Relaxed crystal structures

ThVB4 (Pbam), relaxed in PBEsol:
{"group": "Pbam", "cell": {"a": 6.045, "b": 11.706, "c": 3.63}, "sites": [["Th", "4g", 0.1231, 0.1509, 0], ["V", "4g", 0.1231, 0.4192, 0], ["B", "4h", 0.2773, 0.317, 0.5], ["B", "4h", 0.3592, 0.4666, 0.5], ["B", "4h", 0.3888, 0.045, 0.5], ["B", "4h", 0.475, 0.1888, 0.5]]}

ThCO4 (I41/amd), relaxed in r2SCAN:
{"group": "I4_1/amd", "origin": 2, "cell": {"a": 6.896, "c": 5.887}, "sites": [["Th", "4a", 0, 0.75, 0.125], ["C", "4b", 0, 0.25, 0.375], ["O", "16h", 0, 0.0864, 0.233]]}
